Relaxed point defects in NbLiCs6S12Ga4 (C2)

Each is one defect in a periodic cell, named by the atoms that it adds and removes. Nearby atoms may have rearranged, and its site needn't be the most stable one. Unless it was free, the lattice is the bulk crystal's, which may come from another functional.

S in place of one Cs atom (Cs11Ga8Li2Nb2S25, charge +1), relaxed in r2SCAN:
48
Lattice="-4.5818 0 10.9551 -9.0099 6.1851 -5.479 -9.0099 -6.1851 -5.479" pbc="T T T"
Cs -15.272 1.666 -8.183
S -13.14 -1.284 -7.077
S -10.972 1.384 -6.499
Cs -16.68 -1.769 -5.668
Ga -12.554 0.195 -5.48
S -10.74 -4.743 -4.786
S -14.297 1.27 -4.538
S -8.341 5.049 -3.702
S -11.69 -0.8 -3.387
Ga -6.539 0.281 -2.902
Li -10.156 -5.971 -2.744
S -10.163 0.465 -2.736
Cs -17.666 1.795 -2.66
Ga -13.781 0.275 -2.594
S -8.625 -0.795 -2.106
S -15.29 -1.268 -1.933
S -11.972 5.05 -1.785
S -6.019 1.28 -0.961
S -9.574 -4.736 -0.708
S -13.361 1.35 -0.694
Cs -18.794 -1.829 -0.22
Nb -11.313 -6.062 -0.007
Ga -15.003 -0.09 0.024
Ga -7.757 0.203 -0.012
Cs -3.627 -1.778 0.183
Cs -11.374 -1.704 0.18
S -13.074 -4.782 0.702
S -16.84 1.019 0.821
S -9.341 1.389 1.006
S -7.169 -1.277 1.583
S -10.674 5.036 1.79
S -14.461 -1.271 1.892
Li -12.447 -5.965 2.733
Ga -16.161 -0.018 2.743
Ga -8.731 -0.012 2.718
Cs -5.035 1.667 2.687
Cs -12.448 1.938 2.729
S -10.431 -1.266 3.569
S -14.218 5.036 3.68
S -8.053 1.022 4.643
S -11.821 -4.78 4.761
Cs -13.518 -1.706 5.281
Ga -9.891 -0.085 5.438
Nb -13.575 -6.063 5.475
Cs -6.1 -1.83 5.683
S -11.536 1.355 6.151
S -9.608 -1.263 7.395
Cs -7.232 1.79 8.126

S in place of one Cs atom (Cs11Ga8Li2Nb2S25, charge -1), loosely relaxed in r2SCAN:
48
Lattice="-4.5818 0 10.9551 -9.0099 6.1851 -5.479 -9.0099 -6.1851 -5.479" pbc="T T T"
Cs -15.29 1.881 -8.265
S -13.438 -1.196 -7.528
S -11.215 1.27 -6.502
Cs -16.649 -1.865 -5.701
Ga -12.906 -0.01 -5.626
Nb -9.015 -6.046 -5.472
Cs -12.62 4.253 -5.155
S -10.784 -4.77 -4.806
S -14.636 1.239 -4.78
S -12.436 -1.259 -3.803
S -8.329 5.156 -3.649
Ga -14.02 0.087 -2.889
Li -10.165 -5.873 -2.715
Cs -17.632 1.905 -2.736
Ga -6.234 0.122 -2.607
S -9.631 -1.011 -2.475
S -15.752 -1.156 -2.004
S -11.963 5.107 -1.777
S -7.783 -1.332 -1.618
S -13.486 1.301 -1.024
S -5.678 1.226 -0.692
S -9.615 -4.713 -0.644
Ga -15.163 0.047 -0.156
Cs -18.855 -1.724 -0.091
Nb -11.333 -6.054 0.032
Cs -11.461 -1.612 0.222
Ga -7.411 0.055 0.217
S -16.879 1.297 0.722
S -13.096 -4.785 0.764
S -9.183 1.238 0.964
S -14.609 -1.13 1.733
S -10.697 4.998 1.8
S -6.878 -1.131 2.093
Ga -16.331 0.102 2.592
Li -12.459 -6.01 2.759
Cs -12.49 1.871 2.75
Cs -4.953 1.939 2.77
Ga -8.645 0.114 2.869
S -10.357 -1.137 3.725
S -14.186 4.967 3.73
S -11.892 -4.716 4.727
S -8.122 1.335 4.723
Cs -13.696 -1.606 5.247
Cs -6.078 -1.728 5.561
Ga -9.793 0.035 5.609
S -11.499 1.242 6.511
S -9.122 -1.136 7.464
Cs -7.208 1.899 8.185

S in place of one Cs atom (Cs11Ga8Li2Nb2S25, charge -3), loosely relaxed in r2SCAN:
48
Lattice="-4.5818 0 10.9551 -9.0099 6.1851 -5.479 -9.0099 -6.1851 -5.479" pbc="T T T"
Nb -17.841 -0.08 -10.781
Cs -15.491 1.863 -7.925
S -13.342 -1.059 -7.213
S -11.18 1.48 -6.278
Ga -12.813 0.155 -5.382
Cs -16.487 -1.776 -5.304
S -10.605 -4.967 -4.679
S -14.548 1.342 -4.475
S -12.21 -1.063 -3.539
S -8.196 4.957 -3.421
Ga -6.081 0.27 -2.986
Cs -9.975 1.879 -2.928
Li -10.097 -6.117 -2.623
Ga -13.918 0.162 -2.629
Cs -17.683 1.977 -2.478
S -8.091 -1.047 -2.174
S -15.528 -1.184 -1.726
S -11.926 4.961 -1.671
S -6.059 1.42 -0.889
S -13.41 1.414 -0.796
Cs -3.795 -1.331 -0.723
S -9.548 -4.818 -0.621
Ga -7.704 0.037 -0.27
Cs -11.33 -1.702 -0.08
Nb -11.265 -6.139 0.108
Ga -15.043 0.107 0.119
Cs -18.387 -2.146 0.475
S -9.472 1.247 0.577
S -12.985 -4.826 0.808
S -16.792 1.321 0.938
S -7.14 -1.274 1.526
S -10.578 5.019 1.917
S -14.482 -1.019 2.011
Ga -8.827 0.003 2.418
Cs -4.951 1.644 2.575
Cs -12.261 1.85 2.699
Ga -16.23 0.187 2.846
Li -12.386 -6.037 2.879
S -10.477 -1.144 3.368
S -13.961 4.759 3.893
S -8.079 1.246 4.121
S -11.692 -4.956 4.945
Cs -13.363 -1.798 5.37
Ga -9.612 0.148 5.491
Cs -6.383 -1.414 6.013
S -11.603 1.281 6.054
S -9.93 -1.766 6.788
S -8.472 1.05 7.484

S in place of one Li atom (Cs12Ga8LiNb2S25, charge +1), relaxed in r2SCAN:
48
Lattice="-4.5818 0 10.9551 -9.0099 6.1851 -5.479 -9.0099 -6.1851 -5.479" pbc="T T T"
Cs -15.412 1.714 -8.148
S -13.295 -1.253 -7.339
S -11.075 1.213 -6.256
Cs -16.518 -1.793 -5.617
Ga -12.781 -0.083 -5.439
Nb -9.162 6.009 -5.425
S -14.538 1.131 -4.62
S -8.375 4.519 -3.953
S -12.226 -1.246 -3.548
S -10.538 -5.143 -3.05
Ga -13.942 0.038 -2.71
Ga -6.37 0.022 -2.744
Cs -10.124 1.675 -2.73
Cs -17.496 1.937 -2.405
S -11.293 5.497 -2.116
S -8.044 -1.256 -1.84
S -15.633 -1.186 -1.786
S -5.805 1.232 -0.892
S -13.408 1.341 -0.896
S -9.354 -4.557 -0.194
Cs -4.046 -2.015 -0.165
Cs -18.757 -1.764 -0.031
Cs -11.323 -1.582 0.034
Ga -7.495 -0.02 0.011
Nb -11.113 -5.895 0.103
Ga -15.053 0.041 0.054
S -2.271 0.976 0.502
S -12.978 -4.742 0.679
S -9.184 1.276 0.872
S -16.757 1.281 0.959
S -10.722 4.986 1.752
S -6.919 -1.169 1.914
S -14.446 -1.139 1.917
Ga -8.665 0.063 2.739
Cs -5.122 1.923 2.704
Li -12.548 -5.992 2.765
Ga -16.186 0.06 2.8
Cs -12.453 1.849 2.841
S -10.384 -1.199 3.574
S -14.314 4.95 3.603
S -8.129 1.24 4.625
S -12.085 -4.924 4.925
Cs -13.588 -1.705 5.47
Ga -9.83 -0.051 5.469
Cs -6.105 -1.723 5.561
S -11.519 1.207 6.341
S -9.259 -1.254 7.329
Cs -7.271 1.894 8.004

S in place of one Li atom (Cs12Ga8LiNb2S25, charge +3), loosely relaxed in r2SCAN:
48
Lattice="-4.5818 0 10.9551 -9.0099 6.1851 -5.479 -9.0099 -6.1851 -5.479" pbc="T T T"
S -18.755 0.137 -8.533
Cs -15.302 1.964 -8.167
S -13.357 -1.143 -7.406
S -11.139 1.308 -6.263
Cs -16.442 -1.719 -5.46
Cs -9.13 -1.616 -5.48
Ga -12.858 0.003 -5.496
Nb -8.913 5.349 -5.391
Nb -20.073 0.154 -5.329
S -14.589 1.239 -4.651
S -7.894 3.603 -3.913
S -12.341 -1.234 -3.636
Ga -13.995 0.108 -2.766
Ga -6.553 0.373 -2.673
Cs -10.44 1.533 -2.663
Cs -17.513 1.99 -2.443
S -8.131 -1.048 -1.902
S -10.882 4.999 -1.934
S -15.629 -1.132 -1.804
S -13.463 1.435 -0.959
S -5.879 1.409 -0.811
S -20.951 0.661 -0.482
S -9.521 -4.469 -0.175
Cs -4.194 -1.902 -0.073
Cs -18.402 -1.674 0.037
Cs -11.506 -1.617 0.044
Ga -15.082 0.141 0.018
Ga -7.63 0.133 0.004
S -13.074 -5.09 0.629
S -1.746 0.622 0.722
S -9.341 1.418 0.8
S -16.759 1.415 0.94
S -14.512 -1.061 1.885
S -7.12 -1.054 1.887
S -10.498 5.073 1.917
Cs -12.474 1.881 2.453
Ga -8.796 0.27 2.669
Cs -5.052 1.959 2.722
Li -12.573 6.067 2.73
Ga -16.224 0.174 2.782
S -10.566 -0.87 3.645
S -14.346 4.577 3.653
S -8.119 1.48 4.529
Cs -6.293 -1.701 5.434
Ga -9.771 0.283 5.377
S -11.868 1.694 6.369
S -9.487 -0.809 7.278
Cs -7.168 1.995 8.138

S in place of one Li atom (Cs12Ga8LiNb2S25, charge -1), loosely relaxed in r2SCAN:
48
Lattice="-4.5818 0 10.9551 -9.0099 6.1851 -5.479 -9.0099 -6.1851 -5.479" pbc="T T T"
Cs -15.607 1.711 -8.103
S -13.326 -1.23 -7.309
S -11.061 1.232 -6.307
Cs -16.516 -1.776 -5.489
Cs -9.072 -1.821 -5.448
Ga -12.772 -0.016 -5.444
S -10.888 -4.922 -5.073
S -14.48 1.233 -4.58
S -8.393 4.854 -3.817
S -12.193 -1.174 -3.562
Ga -6.427 0.035 -2.783
Ga -13.928 0.052 -2.706
Cs -10.162 1.903 -2.745
Cs -17.736 1.842 -2.347
S -10.211 -4.557 -1.933
S -8.148 -1.188 -1.906
S -15.602 -1.246 -1.834
S -12.032 4.802 -1.756
S -5.852 1.219 -0.913
S -13.392 1.244 -0.831
Nb -11.243 -6.071 -0.234
S -9.211 -4.62 -0.105
Cs -18.855 -1.769 -0.07
Cs -3.784 -1.789 0.042
Cs -11.309 -1.737 -0.036
Ga -15.065 -0.049 0.04
Ga -7.557 -0.027 -0.028
S -13.045 -4.902 0.556
S -9.242 1.26 0.837
S -16.772 1.209 0.924
S -10.581 5.06 1.656
S -7.006 -1.215 1.849
S -14.485 -1.212 1.92
Cs -4.807 1.79 2.539
Li -12.4 -6.069 2.621
Ga -8.701 0.056 2.706
Cs -12.406 1.888 2.665
Ga -16.204 0.032 2.789
S -10.443 -1.174 3.545
S -14.196 4.888 3.537
S -8.155 1.229 4.587
S -11.91 -4.886 4.751
Ga -9.868 -0.039 5.442
Cs -6.069 -1.75 5.473
S -11.557 1.235 6.305
S -9.339 -1.266 7.301
Cs -7.24 1.787 8.036
Nb -4.661 -0.045 10.879

S in place of one Li atom (Cs12Ga8LiNb2S25, charge -3), relaxed in r2SCAN:
48
Lattice="-4.5818 0 10.9551 -9.0099 6.1851 -5.479 -9.0099 -6.1851 -5.479" pbc="T T T"
Cs -16.156 1.578 -8.004
S -13.375 -1.103 -7.268
S -10.987 1.227 -6.218
S -10.972 -4.82 -5.382
Cs -9.092 -1.842 -5.411
Ga -12.758 0.037 -5.372
S -17.909 1.139 -5.271
Cs -16.624 -1.856 -5.13
S -14.359 1.342 -4.432
S -8.659 4.811 -4.056
S -12.215 -1.227 -3.547
Ga -6.331 0.012 -2.814
Cs -10.073 1.795 -2.74
Ga -13.862 0.061 -2.622
Cs -17.831 1.845 -2.214
S -10.887 -4.435 -2.147
S -8.068 -1.217 -1.975
S -15.578 -1.188 -1.735
S -11.688 4.565 -1.576
S -5.766 1.138 -0.911
S -13.251 1.165 -0.717
Nb -11.089 -5.901 -0.363
Cs -18.94 -1.633 -0.203
Ga -7.502 -0.085 -0.079
Cs -11.162 -1.928 0.015
Ga -14.983 -0.038 0.146
Cs -3.616 -1.746 0.394
S -13.054 -4.905 0.545
S -9.224 1.188 0.728
S -16.65 1.283 0.999
S -7.029 -1.256 1.831
S -10.648 5.013 1.821
S -14.483 -1.219 2.029
Li -12.407 -6.073 2.491
Ga -8.731 0.041 2.628
Cs -5.019 1.865 2.623
Cs -12.324 2.072 2.617
Ga -16.183 0.076 2.865
S -14.345 4.951 3.324
S -10.499 -1.113 3.499
S -8.189 1.281 4.46
S -11.983 -4.846 4.681
Cs -5.825 -1.731 5.339
Ga -9.864 0.007 5.38
S -11.485 1.3 6.327
S -9.281 -1.254 7.181
Cs -7.178 1.815 7.774
Nb -4.781 0.005 10.655

S in place of one Li atom (Cs12Ga8LiNb2S25, charge -2, atomic moments summing to 0.6 μB), loosely relaxed in r2SCAN:
48
Lattice="-4.5818 0 10.9551 -9.0099 6.1851 -5.479 -9.0099 -6.1851 -5.479" pbc="T T T"
Cs -15.898 1.619 -8.033
S -13.378 -1.165 -7.269
S -11.044 1.24 -6.267
Cs -9.066 -1.816 -5.445
Ga -12.772 0.017 -5.397
S -10.918 -4.872 -5.218
Cs -16.516 -1.796 -5.247
S -14.429 1.28 -4.476
S -8.526 4.825 -3.934
S -12.18 -1.186 -3.543
Ga -6.363 0.031 -2.816
Cs -10.122 1.867 -2.727
Ga -13.885 0.045 -2.639
Cs -17.784 1.88 -2.272
S -10.505 -4.528 -1.982
S -8.091 -1.195 -1.953
S -15.563 -1.257 -1.772
S -11.975 4.663 -1.691
S -5.766 1.168 -0.923
S -13.327 1.187 -0.743
Nb -11.225 -6.055 -0.273
Cs -18.902 -1.674 -0.114
Ga -7.503 -0.047 -0.069
Cs -11.207 -1.88 0.011
S -9.051 -4.923 0.066
Ga -15.034 -0.066 0.106
Cs -3.693 -1.797 0.185
S -13.089 -4.921 0.547
S -9.207 1.25 0.746
S -16.736 1.22 0.955
S -10.612 5.066 1.724
S -7.017 -1.22 1.835
S -14.503 -1.223 1.997
Cs -4.785 1.78 2.539
Li -12.43 -6.055 2.558
Ga -8.707 0.088 2.645
Cs -12.33 2.038 2.579
Ga -16.219 0.048 2.834
S -14.282 4.937 3.423
S -10.479 -1.092 3.488
S -8.177 1.3 4.5
S -11.945 -4.865 4.713
Cs -6.037 -1.728 5.405
Ga -9.867 0.02 5.386
S -11.521 1.289 6.312
S -9.309 -1.254 7.198
Cs -7.216 1.791 7.922
Nb -4.719 -0.022 10.773

S in place of one Ga atom (Cs12Ga7Li2Nb2S25, charge +3), loosely relaxed in r2SCAN:
48
Lattice="-4.5818 0 10.9551 -9.0099 6.1851 -5.479 -9.0099 -6.1851 -5.479" pbc="T T T"
Cs -15.643 1.79 -8.07
S -13.132 -1.185 -7.42
S -10.984 1.269 -6.248
Cs -16.556 -1.931 -5.688
Ga -12.747 -0.009 -5.457
Cs -8.859 -1.854 -5.358
Nb -9.037 6.142 -5.438
S -10.771 -4.929 -4.702
S -14.56 1.226 -4.699
S -8.409 4.839 -3.663
S -12.322 -1.112 -3.466
Ga -6.358 -0.037 -2.807
Ga -13.94 0.258 -2.821
Cs -9.917 1.786 -2.81
Li -10.266 6.061 -2.725
S -8.076 -1.262 -1.929
S -11.95 4.608 -1.57
S -15.682 -0.78 -1.51
S -5.77 1.138 -0.931
S -9.573 -5.056 -0.757
S -13.652 1.616 -0.832
Cs -11.031 -1.91 -0.13
Ga -7.527 -0.053 -0.064
Cs -3.835 -1.79 -0.012
S -15.044 0.379 0.011
Cs -18.945 -1.869 0.131
Nb -11.267 6.065 0.095
S -12.956 -4.895 0.736
S -9.256 1.24 0.7
S -16.533 1.472 0.851
S -14.318 -0.718 1.544
S -7.06 -1.229 1.84
S -10.468 5.053 1.981
Ga -8.763 0.1 2.616
Cs -4.853 1.592 2.628
Li -12.407 -6.049 2.821
Cs -8.95 -4.151 2.772
Cs -12.151 2.102 2.803
Ga -16.123 0.204 2.865
S -10.554 -1.08 3.446
S -14.234 4.931 3.674
S -8.232 1.317 4.481
S -11.833 -4.934 4.898
Ga -9.89 -0.015 5.359
Cs -6.181 -1.357 5.488
S -11.534 1.219 6.337
S -9.317 -1.335 7.163
Cs -7.299 1.626 8.212

S in place of one Ga atom (Cs12Ga7Li2Nb2S25, charge +1), loosely relaxed in r2SCAN:
48
Lattice="-4.5818 0 10.9551 -9.0099 6.1851 -5.479 -9.0099 -6.1851 -5.479" pbc="T T T"
Cs -15.502 1.847 -8.04
S -13.233 -1.113 -7.324
S -11.085 1.448 -6.33
Cs -16.559 -1.785 -5.619
Ga -12.757 0.141 -5.458
Cs -8.934 -1.746 -5.366
S -10.736 -4.816 -4.76
S -14.448 1.421 -4.595
S -8.385 4.945 -3.7
S -12.269 -1.107 -3.603
Ga -14.107 0 -2.875
Li -10.218 -6.117 -2.767
Cs -17.765 1.941 -2.778
Cs -10.04 1.853 -2.844
Ga -6.361 0.062 -2.742
S -15.979 -1.013 -2.235
S -8.086 -1.168 -1.878
S -11.985 4.859 -1.791
S -5.817 1.276 -0.887
S -9.591 -4.916 -0.752
S -13.564 0.769 -0.68
Cs -18.904 -1.836 -0.086
Cs -11.105 -1.801 0.013
Cs -3.819 -1.655 0.033
S -15.025 -0.494 0.045
Ga -7.532 0.036 -0.009
S -13.062 -4.807 0.658
S -16.552 0.752 0.69
S -9.244 1.296 0.837
S -10.685 5.007 1.793
S -6.981 -1.148 1.868
S -14.12 -0.9 2.199
Cs -4.99 1.91 2.634
Li -12.45 -5.963 2.731
Ga -8.688 0.115 2.721
Ga -16.032 0.057 2.899
Cs -12.294 1.997 2.877
S -10.382 -1.153 3.592
S -14.233 5.017 3.649
S -8.123 1.289 4.606
S -11.81 -4.85 4.822
Nb -2.349 0.009 5.446
Nb -13.594 -6.132 5.472
Cs -6.142 -1.68 5.49
Ga -9.81 -0.001 5.471
S -11.503 1.261 6.354
S -9.26 -1.225 7.332
Cs -7.241 1.869 8.188

S in place of one Ga atom (Cs12Ga7Li2Nb2S25, charge +2, atomic moments summing to 0.6 μB), loosely relaxed in r2SCAN:
48
Lattice="-4.5818 0 10.9551 -9.0099 6.1851 -5.479 -9.0099 -6.1851 -5.479" pbc="T T T"
Cs -15.568 1.837 -8.051
S -13.153 -1.209 -7.363
S -11 1.304 -6.254
Cs -16.563 -1.864 -5.658
Nb -9.007 -6.163 -5.446
Nb -20.293 -0.003 -5.433
Ga -12.737 0.016 -5.443
Cs -8.89 -1.804 -5.337
S -10.747 -4.864 -4.738
S -14.504 1.269 -4.682
S -8.379 4.92 -3.663
S -12.309 -1.184 -3.547
Ga -14.113 -0.009 -2.888
Ga -6.377 0.018 -2.784
Cs -9.989 1.862 -2.809
Li -10.206 -6.154 -2.727
S -15.942 -1.071 -2.117
S -8.102 -1.206 -1.912
S -11.918 4.799 -1.674
S -5.79 1.191 -0.909
S -13.61 1.105 -0.789
S -9.552 -4.921 -0.724
Cs -11.083 -1.818 -0.098
Cs -3.816 -1.721 0.049
Ga -7.541 -0.007 -0.045
Cs -18.895 -1.806 0.053
S -15.012 -0.061 0.092
S -12.989 -4.812 0.719
S -16.527 1.138 0.818
S -9.253 1.284 0.758
S -7.039 -1.18 1.85
S -14.201 -0.823 1.859
S -10.541 5.075 1.899
Cs -4.942 1.753 2.649
Ga -8.747 0.118 2.66
Li -12.409 -5.978 2.793
Cs -8.848 -4.165 2.761
Cs -12.191 2.109 2.839
Ga -16.091 0.118 2.906
S -10.515 -1.086 3.496
S -14.219 4.995 3.676
S -8.198 1.301 4.542
S -11.813 -4.865 4.879
Ga -9.88 0.001 5.405
Cs -6.13 -1.528 5.475
S -11.525 1.271 6.351
S -9.327 -1.29 7.225
Cs -7.298 1.674 8.202

S in place of one Nb atom (Cs12Ga8Li2NbS25, charge +1), loosely relaxed in r2SCAN:
48
Lattice="-4.5818 0 10.9551 -9.0099 6.1851 -5.479 -9.0099 -6.1851 -5.479" pbc="T T T"
Cs -15.366 1.882 -8.123
S -13.381 -1.175 -7.386
S -11.117 1.287 -6.363
S -9.041 -6.088 -5.476
Cs -9.021 -1.627 -5.476
Ga -12.793 -0.021 -5.499
Cs -16.486 -1.799 -5.401
S -10.538 -4.919 -4.847
S -14.481 1.227 -4.594
S -8.435 5.13 -3.967
S -12.224 -1.254 -3.648
Li -10.158 -6.046 -2.721
Ga -13.905 0.022 -2.735
Ga -6.369 0.088 -2.719
Cs -17.584 1.802 -2.735
Cs -10.191 1.795 -2.745
S -15.617 -1.223 -1.861
S -8.097 -1.171 -1.892
S -11.913 4.928 -1.813
S -13.353 1.229 -0.872
S -5.826 1.259 -0.829
S -9.565 -4.903 -0.688
Cs -18.781 -1.763 -0.069
Cs -11.308 -1.761 -0.002
Ga -15.066 -0.011 0.003
Ga -7.553 -0.007 -0.003
Nb -11.315 6.17 0.012
Cs -3.847 -1.769 0.085
S -13.062 -4.894 0.703
S -16.794 1.254 0.828
S -9.271 1.23 0.869
S -10.714 4.942 1.848
S -14.518 -1.17 1.894
S -7.003 -1.217 1.864
Li -12.48 -6.036 2.74
Ga -8.715 0.029 2.736
Ga -16.247 0.087 2.72
Cs -12.434 1.801 2.746
Cs -5.026 1.798 2.742
S -10.395 -1.25 3.648
S -14.227 5.145 3.96
S -8.143 1.236 4.594
S -12.112 -4.92 4.872
Cs -6.141 -1.798 5.406
Ga -9.827 -0.018 5.499
S -11.506 1.287 6.365
S -9.237 -1.173 7.385
Cs -7.264 1.889 8.129

S in place of one Nb atom (Cs12Ga8Li2NbS25, charge -1), loosely relaxed in r2SCAN:
48
Lattice="-4.5818 0 10.9551 -9.0099 6.1851 -5.479 -9.0099 -6.1851 -5.479" pbc="T T T"
Cs -15.459 1.785 -8.13
S -13.246 -1.266 -7.283
S -11.031 1.211 -6.279
Cs -16.486 -1.736 -5.481
Ga -12.735 -0.045 -5.426
S -9.004 5.998 -5.437
S -10.538 -5.103 -4.841
S -14.443 1.234 -4.593
S -12.2 -1.222 -3.54
S -8.17 5.068 -3.333
Ga -6.45 0.058 -2.794
Cs -10.077 2.033 -2.769
Li -10.03 -6.062 -2.688
Ga -13.914 0.056 -2.707
Cs -17.635 1.81 -2.652
S -8.175 -1.154 -1.912
S -15.621 -1.201 -1.835
S -11.96 5.054 -1.781
S -5.84 1.23 -0.922
S -13.391 1.287 -0.857
S -9.585 -4.738 -0.646
Cs -3.682 -1.764 -0.194
Nb -11.317 -6.068 0.022
Cs -11.31 -1.647 0.002
Ga -15.062 -0.003 0.032
Ga -7.56 0.003 -0.038
Cs -18.91 -1.766 0.173
S -13.034 -4.723 0.694
S -9.231 1.299 0.844
S -16.778 1.227 0.923
S -7.012 -1.199 1.828
S -10.655 5.058 1.821
S -14.453 -1.168 1.902
Ga -8.713 0.068 2.697
Cs -4.995 1.798 2.683
Ga -16.177 0.043 2.789
Cs -12.588 2.054 2.768
S -14.481 5.025 3.297
S -10.432 -1.201 3.533
S -8.182 1.243 4.586
S -12.057 -5.115 4.883
Ga -9.897 -0.025 5.418
Cs -13.592 -1.829 5.471
Cs -6.152 -1.739 5.486
S -11.594 1.238 6.281
S -9.393 -1.258 7.268
Cs -7.156 1.755 8.144
Li -3.611 0.088 8.21

S in place of one Nb atom (Cs12Ga8Li2NbS25, charge -3), relaxed in r2SCAN:
48
Lattice="-4.5818 0 10.9551 -9.0099 6.1851 -5.479 -9.0099 -6.1851 -5.479" pbc="T T T"
Li -18.95 0.064 -8.169
Cs -15.467 1.739 -8.027
S -13.307 -1.346 -7.265
S -11.092 1.153 -6.353
Cs -16.468 -1.796 -5.453
Cs -9.029 -1.599 -5.381
Ga -12.773 -0.083 -5.441
Cs -11.47 4.509 -5.407
S -8.537 -5.348 -5.124
S -10.452 -4.621 -4.658
S -14.447 1.228 -4.58
S -12.248 -1.252 -3.534
S -8.441 4.566 -3.046
Ga -6.385 0.047 -2.785
Ga -13.977 0.004 -2.719
Cs -17.779 1.802 -2.598
Cs -10.249 1.897 -2.575
S -15.666 -1.289 -1.889
S -8.135 -1.159 -1.901
S -12 5.076 -1.771
S -5.723 1.145 -0.892
S -13.501 1.212 -0.838
S -9.557 -4.713 -0.66
Nb -11.298 -6.042 0.009
Cs -11.287 -1.694 0.002
Ga -15.171 -0.13 0.008
Ga -7.479 -0.027 -0.033
Cs -19.71 -1.607 0.116
S -13.014 -4.67 0.599
S -9.156 1.304 0.817
S -16.942 1.04 0.868
S -10.605 5.123 1.829
S -14.507 -1.247 1.875
S -7.003 -1.209 1.852
Cs -4.852 1.728 2.587
Cs -12.454 1.969 2.597
Ga -8.68 0.101 2.702
Ga -16.254 -0.066 2.757
S -14.278 4.643 2.906
S -10.405 -1.155 3.5
S -12.25 -4.316 4.231
S -8.176 1.289 4.581
Cs -6.235 -1.836 5.363
Ga -9.88 -0.003 5.415
S -11.563 1.245 6.312
S -9.361 -1.268 7.24
Li -3.683 0.054 8.189
Cs -6.915 1.557 8.247

S in place of one Nb atom (Cs12Ga8Li2NbS25, charge -5), loosely relaxed in r2SCAN:
48
Lattice="-4.5818 0 10.9551 -9.0099 6.1851 -5.479 -9.0099 -6.1851 -5.479" pbc="T T T"
Cs -15.692 1.54 -8.495
S -13.247 -1.291 -7.259
S -10.896 1.017 -6.198
Cs -16.427 -1.72 -5.47
Ga -12.697 -0.117 -5.38
Cs -11.284 4.431 -5.366
S -9.557 -4.881 -5.147
S -14.359 1.265 -4.591
S -11.581 -4.767 -4.427
S -12.289 -1.265 -3.447
S -8.511 4.514 -3.014
Li -10.03 -6.004 -2.949
Ga -6.453 0.063 -2.892
Ga -13.956 0.072 -2.692
Cs -17.656 1.809 -2.627
Cs -10.249 1.826 -2.582
S -8.144 -1.201 -1.978
S -15.689 -1.15 -1.824
S -12.091 4.962 -1.643
S -5.878 1.275 -1.064
S -13.429 1.266 -0.807
S -9.579 -4.768 -0.728
Ga -7.494 -0.004 -0.143
Nb -11.297 -6.098 0.036
Cs -11.25 -1.782 -0.037
Ga -15.107 -0.036 0.076
S -12.983 -4.702 0.728
S -9.171 1.308 0.753
S -16.734 1.209 1.042
S -6.948 -1.149 1.753
S -10.47 5.068 1.786
S -14.45 -1.276 1.872
Cs -12.34 1.932 2.53
Ga -8.636 0.119 2.627
Ga -16.128 -0.039 2.844
Cs -5.105 1.802 2.825
S -14.039 4.645 2.938
Li -12.499 -5.94 3.007
S -10.305 -1.178 3.421
S -8.186 1.319 4.524
S -11.345 -4.614 4.596
Cs -13.287 -1.891 5.222
Ga -9.857 -0.015 5.347
Cs -6.202 -1.759 5.435
Cs -10.909 4.578 5.451
S -11.624 1.167 6.153
S -9.341 -1.21 7.212
Cs -6.984 1.501 8.522

S in place of one Nb atom (Cs12Ga8Li2NbS25, charge -2, atomic moments summing to 0.6 μB), loosely relaxed in r2SCAN:
48
Lattice="-4.5818 0 10.9551 -9.0099 6.1851 -5.479 -9.0099 -6.1851 -5.479" pbc="T T T"
Cs -15.649 1.677 -8.259
Li -18.978 0.008 -8.24
S -13.251 -1.291 -7.297
S -11.069 1.225 -6.315
Cs -9.017 -1.588 -5.457
Cs -16.412 -1.806 -5.428
Ga -12.761 -0.043 -5.45
S -10.333 -4.715 -4.709
S -14.457 1.244 -4.612
S -12.231 -1.225 -3.557
S -8.253 4.724 -3.106
Ga -6.376 -0.006 -2.719
Ga -13.945 0.056 -2.73
Cs -17.733 1.762 -2.665
Cs -10.123 1.984 -2.666
S -15.647 -1.207 -1.855
S -8.132 -1.199 -1.862
S -12.017 5.106 -1.887
S -13.426 1.272 -0.863
S -5.72 1.093 -0.821
S -9.6 -4.717 -0.711
Nb -11.327 -6.048 -0.076
Cs -3.273 -1.677 -0.127
Cs -11.309 -1.653 0.004
Ga -7.503 -0.077 0.022
Ga -15.105 -0.025 0.018
Cs -19.28 -1.714 0.209
S -13.041 -4.719 0.618
S -16.852 1.173 0.885
S -9.167 1.262 0.877
S -10.654 5.051 1.708
S -7.027 -1.267 1.909
S -14.46 -1.155 1.896
Cs -5.043 1.796 2.686
Cs -12.508 2.007 2.713
Ga -16.212 0.036 2.765
Ga -8.704 0.046 2.754
S -14.332 4.834 3.154
S -10.45 -1.181 3.571
S -12.018 -4.517 4.495
S -8.181 1.24 4.636
S -13.356 -5.78 5.436
Cs -6.167 -1.79 5.448
Ga -9.87 -0.056 5.484
S -11.534 1.215 6.385
S -9.342 -1.319 7.31
Li -3.586 0.083 8.141
Cs -6.951 1.713 8.225
